Relaxed structures from a DFT study of Be on Nb's site at the coherent twin boundary on (112) in Nb (Im-3m)

They can include metastable forms and reference structures, such as a clean host or a free molecule. Learned potentials proposed many of the starting structures, and made any amorphous part.

A guest at one site (BeNb155), relaxed in r2SCAN with the slip held:
156
Lattice="0 -9.3442 0 8.5832 4.6721 0 0 0 35.1298" pbc="T T T"
Nb 0.507 -7.008 0.677
Nb 3.365 -7.008 0.685
Nb 0.521 -2.336 0.679
Nb 3.377 -2.336 0.681
Nb 6.231 -2.336 0.678
Nb 6.236 2.336 0.678
Nb 2.419 -4.677 2.031
Nb 5.284 -4.68 2.025
Nb 8.146 -4.674 2.021
Nb 2.419 0.005 2.031
Nb 5.284 0.008 2.025
Nb 8.146 0.002 2.021
Nb 1.438 -7.008 3.401
Nb 1.473 -2.336 3.385
Nb 4.333 -2.336 3.371
Nb 7.171 -2.336 3.361
Nb 4.316 2.336 3.374
Nb 7.182 2.336 3.379
Nb 0.488 -4.671 4.733
Nb 3.343 -4.683 4.75
Nb 6.213 -4.672 4.733
Nb 0.488 -0.001 4.733
Nb 3.343 0.011 4.75
Nb 6.213 0 4.733
Nb 2.4 -2.336 6.04
Nb 2.344 -7.008 6.127
Nb 5.237 -2.336 6.058
Nb 8.081 -2.336 6.092
Nb 5.205 2.336 6.083
Nb 8.116 2.336 6.067
Nb 1.396 -4.708 7.401
Nb 4.274 -4.679 7.411
Nb 7.139 -4.69 7.383
Nb 1.396 0.035 7.401
Nb 4.274 0.007 7.411
Nb 7.139 0.018 7.383
Be 0.532 -7.008 8.679
Nb 0.573 -2.336 8.749
Nb 3.397 -2.336 8.748
Nb 6.34 -2.336 8.746
Nb 3.338 -7.008 8.795
Nb 6.313 2.336 8.76
Nb 2.029 -4.739 10.082
Nb 4.899 -4.669 10.106
Nb 7.774 -4.595 10.062
Nb 7.774 -0.077 10.062
Nb 4.899 -0.004 10.106
Nb 2.029 0.067 10.082
Nb 0.083 -7.008 11.388
Nb 0.034 -2.336 11.458
Nb 2.877 -2.336 11.481
Nb 5.741 -2.336 11.466
Nb 5.785 2.336 11.489
Nb 2.969 -7.008 11.557
Nb 0.963 -4.707 12.781
Nb 3.837 -4.657 12.816
Nb 6.714 -4.642 12.787
Nb 0.963 0.035 12.781
Nb 3.837 -0.015 12.816
Nb 6.714 -0.03 12.787
Nb 1.924 -2.336 14.131
Nb 7.673 2.336 14.133
Nb 1.942 -7.008 14.157
Nb 4.788 -2.336 14.153
Nb 7.658 -2.336 14.167
Nb 4.829 2.336 14.166
Nb 0.031 -4.682 15.491
Nb 2.893 -4.671 15.502
Nb 5.76 -4.661 15.508
Nb 0.031 0.01 15.491
Nb 2.893 -0.001 15.502
Nb 5.76 -0.011 15.508
Nb 0.97 -2.336 16.847
Nb 6.703 2.336 16.849
Nb 0.988 -7.008 16.854
Nb 3.858 -7.008 16.863
Nb 3.828 -2.336 16.859
Nb 6.692 -2.336 16.867
Nb 1.923 -4.672 18.202
Nb 4.783 -4.671 18.216
Nb 7.643 -4.671 18.208
Nb 1.923 0 18.202
Nb 4.783 -0.001 18.216
Nb 7.643 -0.001 18.208
Nb 0.008 -7.008 19.555
Nb 2.868 -7.008 19.551
Nb 2.86 -2.336 19.552
Nb 5.727 -2.336 19.558
Nb 5.727 2.336 19.562
Nb 8.582 2.336 19.551
Nb 0.954 -4.671 20.909
Nb 3.815 -4.672 20.914
Nb 6.678 -4.671 20.915
Nb 0.954 -0.001 20.909
Nb 3.815 0 20.914
Nb 6.678 -0.001 20.915
Nb 1.913 -7.008 22.267
Nb 1.909 -2.336 22.266
Nb 4.773 -2.336 22.269
Nb 7.636 -2.336 22.27
Nb 4.772 2.336 22.273
Nb 7.632 2.336 22.27
Nb 0.026 -4.672 23.614
Nb 2.885 -4.671 23.614
Nb 5.747 -4.671 23.617
Nb 0.026 0 23.614
Nb 2.885 -0.001 23.614
Nb 5.747 -0.001 23.617
Nb 0.971 -7.008 24.938
Nb 3.831 -7.008 24.939
Nb 0.97 -2.336 24.937
Nb 3.831 -2.336 24.938
Nb 6.692 -2.336 24.941
Nb 6.693 2.336 24.942
Nb 1.815 -4.672 26.325
Nb 4.677 -4.671 26.325
Nb 7.538 -4.671 26.326
Nb 1.815 0 26.325
Nb 4.677 -0.001 26.325
Nb 7.538 -0.001 26.326
Nb 0.401 -7.008 27.691
Nb 3.265 -7.008 27.69
Nb 0.402 -2.336 27.691
Nb 3.262 -2.336 27.693
Nb 6.123 -2.336 27.694
Nb 6.124 2.336 27.693
Nb 2.426 -4.672 29.073
Nb 5.286 -4.672 29.074
Nb 8.148 -4.672 29.073
Nb 2.426 0 29.073
Nb 5.286 0 29.074
Nb 8.148 0 29.073
Nb 1.485 -7.008 30.397
Nb 1.486 -2.336 30.401
Nb 4.345 -2.336 30.402
Nb 7.207 -2.336 30.4
Nb 4.347 2.336 30.4
Nb 7.208 2.336 30.399
Nb 0.513 -4.672 31.747
Nb 3.373 -4.673 31.749
Nb 6.234 -4.673 31.746
Nb 0.513 0 31.747
Nb 3.373 0 31.749
Nb 6.234 0.001 31.746
Nb 2.417 -7.008 33.104
Nb 2.422 -2.336 33.106
Nb 5.278 -2.336 33.104
Nb 8.138 -2.336 33.101
Nb 5.28 2.336 33.103
Nb 8.144 2.336 33.103
Nb 1.463 -4.673 34.46
Nb 4.322 -4.677 34.461
Nb 7.187 -4.676 34.455
Nb 1.463 0.001 34.46
Nb 4.322 0.005 34.461
Nb 7.187 0.004 34.455

A guest at one site (BeNb155), relaxed in r2SCAN with the slip held:
156
Lattice="0 -9.3442 0 8.5832 4.6721 0 0 0 35.1298" pbc="T T T"
Nb 0.487 -7.005 0.67
Nb 3.348 -7.011 0.676
Nb 0.487 -2.339 0.67
Nb 3.348 -2.333 0.676
Nb 6.207 -2.327 0.682
Nb 6.207 2.327 0.682
Nb 2.417 -4.672 2.012
Nb 5.276 -4.672 2.01
Nb 8.123 -4.672 2.006
Nb 2.407 0 2.045
Nb 5.277 0 2.032
Nb 8.129 0 2.039
Nb 1.462 -7.002 3.369
Nb 1.462 -2.342 3.369
Nb 4.324 -2.339 3.402
Nb 7.191 -2.347 3.398
Nb 4.324 2.339 3.402
Nb 7.191 2.347 3.398
Nb 0.535 -4.672 4.738
Nb 3.403 -4.672 4.704
Nb 6.263 -4.672 4.733
Nb 0.514 0 4.703
Nb 3.328 0 4.776
Nb 6.204 0 4.757
Nb 2.409 -7.009 6.065
Nb 5.291 -2.363 6.093
Nb 8.163 -2.353 6.067
Nb 2.409 -2.335 6.065
Nb 5.291 2.363 6.093
Nb 8.163 2.353 6.067
Be 1.531 0 7.215
Nb 1.471 -4.672 7.368
Nb 4.321 -4.672 7.383
Nb 4.291 0 7.373
Nb 7.221 0 7.386
Nb 7.351 -4.672 7.473
Nb 0.619 -7.079 8.714
Nb 0.619 -2.265 8.714
Nb 3.452 -7.011 8.752
Nb 3.452 -2.333 8.752
Nb 6.321 -2.338 8.769
Nb 6.321 2.338 8.769
Nb 1.897 0 9.996
Nb 1.982 -4.672 10.082
Nb 4.862 0 10.072
Nb 7.741 0 10.104
Nb 4.802 -4.672 10.162
Nb 7.578 -4.672 10.236
Nb 2.811 -7.065 11.455
Nb 2.811 -2.279 11.455
Nb 5.679 -2.317 11.494
Nb 8.557 -2.341 11.46
Nb 5.679 2.317 11.494
Nb 8.557 2.341 11.46
Nb 0.937 -4.672 12.797
Nb 3.777 -4.672 12.812
Nb 6.63 -4.672 12.845
Nb 0.934 0 12.793
Nb 3.797 0 12.789
Nb 6.662 0 12.822
Nb 1.92 -7.02 14.14
Nb 1.92 -2.324 14.14
Nb 4.772 -2.319 14.152
Nb 7.645 -2.328 14.161
Nb 4.772 2.319 14.152
Nb 7.645 2.328 14.161
Nb 0.03 -4.672 15.502
Nb 2.893 -4.672 15.481
Nb 5.753 -4.672 15.502
Nb 0.025 0 15.513
Nb 2.88 0 15.502
Nb 5.748 0 15.517
Nb 0.994 -7.007 16.859
Nb 3.853 -7.01 16.854
Nb 0.994 -2.337 16.859
Nb 3.853 -2.334 16.854
Nb 6.717 -2.335 16.866
Nb 6.717 2.335 16.866
Nb 1.951 -4.672 18.197
Nb 4.809 -4.672 18.203
Nb 7.67 -4.672 18.215
Nb 1.945 0 18.211
Nb 4.807 0 18.209
Nb 7.673 0 18.211
Nb 2.901 -7.005 19.549
Nb 2.901 -2.339 19.549
Nb 0.042 -7.006 19.559
Nb 0.042 -2.338 19.559
Nb 5.762 -2.335 19.555
Nb 5.762 2.335 19.555
Nb 0.999 -4.672 20.913
Nb 3.858 -4.672 20.907
Nb 6.719 -4.672 20.91
Nb 0.999 0 20.914
Nb 3.86 0 20.909
Nb 6.721 0 20.913
Nb 1.954 -7.008 22.267
Nb 1.954 -2.336 22.267
Nb 4.814 -2.337 22.266
Nb 7.675 -2.336 22.27
Nb 4.814 2.337 22.266
Nb 7.675 2.336 22.27
Nb 0.064 -4.672 23.615
Nb 2.925 -4.672 23.612
Nb 5.787 -4.672 23.613
Nb 0.066 0 23.615
Nb 2.926 0 23.612
Nb 5.786 0 23.614
Nb 1.006 -7.007 24.943
Nb 3.867 -7.008 24.941
Nb 1.006 -2.337 24.943
Nb 3.867 -2.337 24.941
Nb 6.727 -2.337 24.943
Nb 6.727 2.337 24.943
Nb 1.839 -4.672 26.323
Nb 4.7 -4.672 26.321
Nb 7.561 -4.672 26.323
Nb 1.838 0 26.323
Nb 4.7 0 26.321
Nb 7.561 0 26.322
Nb 0.382 -7.009 27.689
Nb 3.243 -7.008 27.687
Nb 0.382 -2.336 27.689
Nb 3.243 -2.337 27.687
Nb 6.103 -2.336 27.688
Nb 6.103 2.336 27.688
Nb 2.397 -4.672 29.077
Nb 5.257 -4.672 29.08
Nb 8.117 -4.672 29.078
Nb 2.397 0 29.072
Nb 5.257 0 29.076
Nb 8.119 0 29.076
Nb 1.45 -7.008 30.399
Nb 1.45 -2.337 30.399
Nb 4.311 -2.335 30.4
Nb 7.17 -2.335 30.4
Nb 4.311 2.335 30.4
Nb 7.17 2.335 30.4
Nb 0.474 -4.672 31.749
Nb 3.339 -4.672 31.745
Nb 6.197 -4.672 31.747
Nb 0.472 0 31.743
Nb 3.334 0 31.742
Nb 6.193 0 31.747
Nb 2.38 -7.01 33.097
Nb 2.38 -2.335 33.097
Nb 5.239 -2.333 33.103
Nb 8.102 -2.334 33.102
Nb 5.239 2.333 33.103
Nb 8.102 2.334 33.102
Nb 1.434 -4.672 34.455
Nb 4.296 -4.672 34.459
Nb 7.153 -4.672 34.467
Nb 1.431 0 34.455
Nb 4.285 0 34.469
Nb 7.149 0 34.463

A guest at one site (BeNb155), relaxed in r2SCAN with the slip held:
156
Lattice="0 -9.3442 0 8.5832 4.6721 0 0 0 35.1298" pbc="T T T"
Nb 0.502 -7.008 0.672
Nb 3.357 -7.008 0.696
Nb 0.511 -2.336 0.69
Nb 3.37 -2.336 0.68
Nb 6.23 -2.336 0.674
Nb 6.236 2.336 0.666
Nb 2.417 -4.674 2.03
Nb 5.275 -4.676 2.038
Nb 8.156 -4.655 2.035
Nb 2.417 0.001 2.03
Nb 5.275 0.004 2.038
Nb 8.156 -0.017 2.035
Nb 4.329 -2.336 3.346
Nb 1.488 -7.008 3.428
Nb 1.473 -2.336 3.394
Nb 7.192 -2.336 3.377
Nb 4.305 2.336 3.385
Nb 7.157 2.336 3.379
Nb 0.508 -4.687 4.728
Nb 3.343 -4.714 4.732
Nb 6.229 -4.664 4.726
Nb 0.508 0.015 4.728
Nb 3.343 0.042 4.732
Nb 6.229 -0.008 4.726
Nb 5.205 -2.336 6.022
Nb 5.201 2.336 6.047
Be 2.408 -7.008 6.112
Nb 2.38 -2.336 6.055
Nb 8.154 -2.336 6.055
Nb 8.135 2.336 6.07
Nb 1.439 -4.697 7.341
Nb 1.439 0.025 7.341
Nb 4.256 -4.712 7.356
Nb 7.142 -4.68 7.361
Nb 4.256 0.04 7.356
Nb 7.142 0.008 7.361
Nb 0.601 -7.008 8.707
Nb 3.455 -7.008 8.722
Nb 3.433 -2.336 8.722
Nb 6.317 -2.336 8.716
Nb 6.292 2.336 8.744
Nb 0.565 -2.336 8.771
Nb 2.016 -4.676 10.094
Nb 4.878 -4.667 10.084
Nb 7.749 -4.662 10.09
Nb 2.016 0.004 10.094
Nb 4.878 -0.005 10.084
Nb 7.749 -0.01 10.09
Nb 0.015 -7.008 11.486
Nb 2.875 -7.008 11.479
Nb 0.001 -2.336 11.487
Nb 2.866 -2.336 11.471
Nb 5.737 -2.336 11.471
Nb 5.728 2.336 11.487
Nb 0.953 -4.675 12.805
Nb 3.818 -4.672 12.802
Nb 6.678 -4.663 12.803
Nb 0.953 0.003 12.805
Nb 3.818 0 12.802
Nb 6.678 -0.009 12.803
Nb 1.937 -7.008 14.148
Nb 1.931 -2.336 14.146
Nb 4.791 -2.336 14.143
Nb 4.797 2.336 14.148
Nb 7.652 2.336 14.146
Nb 7.653 -2.336 14.152
Nb 0.029 -4.675 15.507
Nb 2.89 -4.672 15.505
Nb 5.75 -4.671 15.504
Nb 0.029 0.003 15.507
Nb 2.89 0 15.505
Nb 5.75 -0.001 15.504
Nb 0.986 -7.008 16.863
Nb 3.847 -7.008 16.861
Nb 0.984 -2.336 16.86
Nb 3.844 -2.336 16.86
Nb 6.705 -2.336 16.864
Nb 6.707 2.336 16.861
Nb 1.931 -4.672 18.21
Nb 4.792 -4.671 18.209
Nb 7.653 -4.672 18.21
Nb 1.931 0 18.21
Nb 4.792 -0.001 18.209
Nb 7.653 0 18.21
Nb 0.018 -7.008 19.559
Nb 2.878 -7.008 19.559
Nb 0.017 -2.336 19.558
Nb 2.877 -2.336 19.56
Nb 5.739 -2.336 19.559
Nb 5.739 2.336 19.557
Nb 0.973 -4.672 20.915
Nb 3.834 -4.672 20.915
Nb 6.695 -4.672 20.914
Nb 0.973 0 20.915
Nb 3.834 0 20.915
Nb 6.695 0 20.914
Nb 1.928 -7.008 22.271
Nb 1.928 -2.336 22.272
Nb 4.79 -2.336 22.271
Nb 7.651 -2.336 22.27
Nb 4.789 2.336 22.272
Nb 7.65 2.336 22.272
Nb 0.04 -4.672 23.618
Nb 2.901 -4.672 23.618
Nb 5.763 -4.672 23.618
Nb 0.04 0 23.618
Nb 2.901 0 23.618
Nb 5.763 0 23.618
Nb 0.982 -7.008 24.944
Nb 3.843 -7.008 24.944
Nb 0.983 -2.336 24.945
Nb 3.845 -2.336 24.945
Nb 6.705 -2.336 24.944
Nb 6.705 2.336 24.945
Nb 1.825 -4.673 26.327
Nb 4.686 -4.671 26.328
Nb 7.547 -4.672 26.328
Nb 1.825 0.001 26.327
Nb 4.686 -0.001 26.328
Nb 7.547 0 26.328
Nb 0.393 -7.008 27.696
Nb 3.253 -7.008 27.69
Nb 0.395 -2.336 27.693
Nb 3.255 -2.336 27.696
Nb 6.117 -2.336 27.696
Nb 6.115 2.336 27.694
Nb 2.415 -4.671 29.079
Nb 5.276 -4.673 29.079
Nb 8.137 -4.674 29.078
Nb 2.415 -0.001 29.079
Nb 5.276 0.001 29.079
Nb 8.137 0.002 29.078
Nb 1.471 -7.008 30.402
Nb 1.473 -2.336 30.406
Nb 4.335 -2.336 30.406
Nb 7.196 -2.336 30.404
Nb 4.332 2.336 30.403
Nb 7.194 2.336 30.404
Nb 0.501 -4.67 31.749
Nb 0.501 -0.002 31.749
Nb 3.36 -4.673 31.752
Nb 6.221 -4.675 31.75
Nb 3.36 0.001 31.752
Nb 6.221 0.003 31.75
Nb 2.404 -7.008 33.11
Nb 2.412 -2.336 33.109
Nb 5.27 -2.336 33.106
Nb 8.125 -2.336 33.111
Nb 5.268 2.336 33.111
Nb 8.131 2.336 33.108
Nb 1.452 -4.674 34.465
Nb 4.313 -4.674 34.465
Nb 7.178 -4.676 34.464
Nb 1.452 0.002 34.465
Nb 4.313 0.002 34.465
Nb 7.178 0.004 34.464

A guest at one site (BeNb155), relaxed in r2SCAN with the slip held:
156
Lattice="0 -9.3442 0 8.5832 4.6721 0 0 0 35.1298" pbc="T T T"
Nb 0.518 -7.023 0.676
Nb 3.352 -7.045 0.687
Nb 0.518 -2.321 0.676
Nb 3.352 -2.299 0.687
Nb 6.233 -2.348 0.679
Nb 6.233 2.348 0.679
Nb 2.412 -4.672 2
Nb 5.241 -4.672 1.983
Nb 8.178 -4.672 2.006
Be 2.416 0 2.008
Nb 5.233 0 2.002
Nb 8.167 0 2.024
Nb 1.462 -7.045 3.322
Nb 1.462 -2.299 3.322
Nb 4.291 -2.315 3.336
Nb 7.166 -2.327 3.34
Nb 4.291 2.315 3.336
Nb 7.166 2.327 3.34
Nb 0.487 -4.672 4.707
Nb 3.335 -4.672 4.672
Nb 6.232 -4.672 4.685
Nb 0.508 0 4.671
Nb 3.326 0 4.653
Nb 6.21 0 4.688
Nb 2.378 -7.011 6.024
Nb 2.378 -2.333 6.024
Nb 5.229 -2.324 6.018
Nb 8.107 -2.336 6.018
Nb 5.229 2.324 6.018
Nb 8.107 2.336 6.018
Nb 4.292 -4.672 7.342
Nb 1.441 0 7.334
Nb 1.43 -4.672 7.355
Nb 7.147 -4.672 7.361
Nb 4.295 0 7.36
Nb 7.153 0 7.36
Nb 0.595 -7.009 8.734
Nb 3.455 -7.009 8.735
Nb 0.595 -2.335 8.734
Nb 3.455 -2.335 8.735
Nb 6.314 -2.338 8.732
Nb 6.314 2.338 8.732
Nb 2.025 -4.672 10.101
Nb 4.889 -4.672 10.095
Nb 7.75 -4.672 10.099
Nb 2.03 0 10.097
Nb 4.896 0 10.1
Nb 7.753 0 10.1
Nb 0.01 -7.01 11.484
Nb 2.872 -7.008 11.483
Nb 0.01 -2.334 11.484
Nb 2.872 -2.336 11.483
Nb 5.732 -2.338 11.486
Nb 5.732 2.338 11.486
Nb 0.953 -4.672 12.81
Nb 3.815 -4.672 12.808
Nb 6.676 -4.672 12.81
Nb 0.956 0 12.808
Nb 3.817 0 12.812
Nb 6.676 0 12.81
Nb 1.93 -7.008 14.156
Nb 1.93 -2.336 14.156
Nb 4.79 -2.336 14.157
Nb 7.651 -2.337 14.157
Nb 4.79 2.336 14.157
Nb 7.651 2.337 14.157
Nb 0.026 -4.672 15.513
Nb 2.886 -4.672 15.513
Nb 5.748 -4.672 15.513
Nb 0.026 0 15.513
Nb 2.886 0 15.514
Nb 5.748 0 15.513
Nb 0.981 -7.008 16.869
Nb 3.842 -7.008 16.869
Nb 0.981 -2.336 16.869
Nb 3.842 -2.336 16.869
Nb 6.704 -2.336 16.87
Nb 6.704 2.336 16.87
Nb 1.929 -4.672 18.218
Nb 4.79 -4.672 18.218
Nb 7.651 -4.672 18.218
Nb 1.928 0 18.219
Nb 4.79 0 18.219
Nb 7.65 0 18.218
Nb 0.015 -7.008 19.568
Nb 2.876 -7.008 19.567
Nb 0.015 -2.336 19.568
Nb 2.876 -2.336 19.567
Nb 5.738 -2.336 19.568
Nb 5.738 2.336 19.568
Nb 0.972 -4.672 20.924
Nb 3.832 -4.672 20.924
Nb 6.693 -4.672 20.923
Nb 0.971 0 20.924
Nb 3.832 0 20.924
Nb 6.694 0 20.924
Nb 1.928 -7.008 22.28
Nb 1.928 -2.336 22.28
Nb 4.789 -2.336 22.281
Nb 7.649 -2.336 22.281
Nb 4.789 2.336 22.281
Nb 7.649 2.336 22.281
Nb 0.042 -4.672 23.627
Nb 2.903 -4.672 23.629
Nb 5.763 -4.672 23.628
Nb 0.04 0 23.628
Nb 2.902 0 23.626
Nb 5.763 0 23.628
Nb 0.985 -7.008 24.952
Nb 3.846 -7.009 24.954
Nb 0.985 -2.336 24.952
Nb 3.846 -2.335 24.954
Nb 6.707 -2.336 24.953
Nb 6.707 2.336 24.953
Nb 1.827 -4.672 26.339
Nb 4.688 -4.672 26.339
Nb 7.55 -4.672 26.339
Nb 1.826 0 26.332
Nb 4.688 0 26.338
Nb 7.549 0 26.335
Nb 0.396 -7.006 27.701
Nb 3.258 -7.01 27.705
Nb 0.396 -2.338 27.701
Nb 3.258 -2.334 27.705
Nb 6.117 -2.334 27.704
Nb 6.117 2.334 27.704
Nb 2.42 -4.672 29.086
Nb 5.28 -4.672 29.088
Nb 8.136 -4.672 29.092
Nb 2.417 0 29.088
Nb 5.28 0 29.096
Nb 8.142 0 29.088
Nb 1.476 -7.01 30.412
Nb 1.476 -2.334 30.412
Nb 4.337 -2.333 30.417
Nb 7.202 -2.334 30.414
Nb 4.337 2.333 30.417
Nb 7.202 2.334 30.414
Nb 0.499 0 31.75
Nb 6.231 0 31.75
Nb 0.509 -4.672 31.766
Nb 3.367 -4.672 31.757
Nb 6.227 -4.672 31.754
Nb 3.356 0 31.777
Nb 2.407 -7.009 33.115
Nb 8.143 -2.351 33.121
Nb 2.407 -2.335 33.115
Nb 5.264 -2.333 33.13
Nb 5.264 2.333 33.13
Nb 8.143 2.351 33.121
Nb 4.321 -4.672 34.44
Nb 1.472 -4.672 34.476
Nb 7.181 -4.672 34.46
Nb 1.48 0 34.505
Nb 4.298 0 34.487
Nb 7.15 0 34.468

A guest at one site (BeNb155), relaxed in r2SCAN with the slip held:
156
Lattice="0 -9.3442 0 8.5832 4.6721 0 0 0 35.1298" pbc="T T T"
Nb 3.327 -2.336 0.638
Be 0.498 -7.008 0.657
Nb 3.318 -7.008 0.658
Nb 0.498 -2.336 0.657
Nb 6.261 -2.336 0.656
Nb 6.252 2.336 0.676
Nb 2.388 -4.688 1.98
Nb 5.259 -4.684 1.984
Nb 8.142 -4.636 1.973
Nb 2.388 0.015 1.98
Nb 5.259 0.012 1.984
Nb 8.142 -0.037 1.973
Nb 1.423 -7.008 3.293
Nb 1.434 -2.336 3.323
Nb 4.334 -2.336 3.33
Nb 7.189 -2.336 3.309
Nb 4.304 2.336 3.338
Nb 7.166 2.336 3.356
Nb 0.494 -4.673 4.681
Nb 3.342 -4.686 4.675
Nb 6.221 -4.672 4.67
Nb 0.494 0.001 4.681
Nb 3.342 0.014 4.675
Nb 6.221 0 4.67
Nb 2.379 -7.008 6.036
Nb 2.377 -2.336 6.024
Nb 5.232 -2.336 6.035
Nb 8.105 -2.336 6.011
Nb 5.238 2.336 6.032
Nb 8.1 2.336 6.031
Nb 1.439 -4.674 7.355
Nb 4.297 -4.671 7.353
Nb 7.162 -4.672 7.351
Nb 1.439 0.002 7.355
Nb 4.297 -0.001 7.353
Nb 7.162 0 7.351
Nb 0.597 -7.008 8.734
Nb 3.459 -7.008 8.732
Nb 0.594 -2.336 8.737
Nb 3.456 -2.336 8.735
Nb 6.317 -2.336 8.728
Nb 6.316 2.336 8.737
Nb 2.029 -4.672 10.104
Nb 4.893 -4.67 10.103
Nb 7.752 -4.67 10.103
Nb 2.029 0 10.104
Nb 4.893 -0.002 10.103
Nb 7.752 -0.002 10.103
Nb 0.012 -7.008 11.487
Nb 2.873 -7.008 11.487
Nb 0.008 -2.336 11.487
Nb 2.873 -2.336 11.487
Nb 5.734 -2.336 11.486
Nb 5.732 2.336 11.488
Nb 0.954 -4.673 12.813
Nb 3.816 -4.671 12.814
Nb 6.676 -4.671 12.813
Nb 0.954 0 12.813
Nb 3.816 -0.001 12.814
Nb 6.676 -0.001 12.813
Nb 1.929 -7.008 14.16
Nb 1.929 -2.336 14.159
Nb 4.789 -2.336 14.16
Nb 7.651 -2.336 14.161
Nb 4.79 2.336 14.161
Nb 7.651 2.336 14.159
Nb 0.025 -4.672 15.516
Nb 2.886 -4.672 15.516
Nb 5.747 -4.672 15.516
Nb 0.025 0 15.516
Nb 2.886 0 15.516
Nb 5.747 0 15.516
Nb 0.981 -7.008 16.873
Nb 3.843 -7.008 16.874
Nb 0.98 -2.336 16.872
Nb 3.842 -2.336 16.873
Nb 6.703 -2.336 16.873
Nb 6.703 2.336 16.873
Nb 1.928 -4.672 18.221
Nb 4.79 -4.672 18.222
Nb 7.651 -4.672 18.222
Nb 1.928 0 18.221
Nb 4.79 0 18.222
Nb 7.651 0 18.222
Nb 0.015 -7.008 19.57
Nb 2.876 -7.008 19.57
Nb 0.016 -2.336 19.572
Nb 2.876 -2.336 19.571
Nb 5.737 -2.336 19.57
Nb 5.737 2.336 19.571
Nb 0.971 -4.672 20.927
Nb 3.832 -4.672 20.928
Nb 6.693 -4.672 20.928
Nb 0.971 0 20.927
Nb 3.832 0 20.928
Nb 6.693 0 20.928
Nb 1.928 -7.008 22.283
Nb 1.928 -2.336 22.285
Nb 4.789 -2.336 22.283
Nb 7.65 -2.336 22.283
Nb 4.79 2.336 22.283
Nb 7.65 2.336 22.284
Nb 0.042 -4.673 23.631
Nb 2.904 -4.673 23.63
Nb 5.764 -4.673 23.63
Nb 0.042 0 23.631
Nb 2.904 0.001 23.63
Nb 5.764 0.001 23.63
Nb 0.984 -7.008 24.957
Nb 3.846 -7.008 24.957
Nb 0.988 -2.336 24.957
Nb 3.847 -2.336 24.955
Nb 6.706 -2.336 24.956
Nb 6.707 2.336 24.957
Nb 1.828 -4.674 26.341
Nb 4.686 -4.674 26.341
Nb 7.55 -4.672 26.34
Nb 1.828 0.002 26.341
Nb 4.686 0.002 26.341
Nb 7.55 0 26.34
Nb 0.399 -7.008 27.71
Nb 3.262 -7.008 27.715
Nb 0.402 -2.336 27.706
Nb 3.263 -2.336 27.707
Nb 6.12 -2.336 27.711
Nb 6.123 2.336 27.709
Nb 2.417 -4.672 29.093
Nb 5.282 -4.673 29.091
Nb 8.14 -4.67 29.089
Nb 2.417 0 29.093
Nb 5.282 0.001 29.091
Nb 8.14 -0.002 29.089
Nb 1.474 -7.008 30.432
Nb 1.48 -2.336 30.412
Nb 4.341 -2.336 30.412
Nb 7.2 -2.336 30.408
Nb 4.347 2.336 30.409
Nb 7.203 2.336 30.42
Nb 0.502 -4.673 31.763
Nb 3.358 -4.673 31.774
Nb 6.238 -4.658 31.769
Nb 0.502 0.001 31.763
Nb 3.358 0 31.774
Nb 6.238 -0.014 31.769
Nb 2.39 -7.008 33.134
Nb 2.413 -2.336 33.088
Nb 5.275 -2.336 33.106
Nb 5.245 2.336 33.114
Nb 8.145 2.336 33.121
Nb 8.156 -2.336 33.151
Nb 1.437 -4.709 34.471
Nb 4.32 -4.66 34.46
Nb 7.191 -4.657 34.464
Nb 1.437 0.037 34.471
Nb 4.32 -0.012 34.46
Nb 7.191 -0.015 34.464
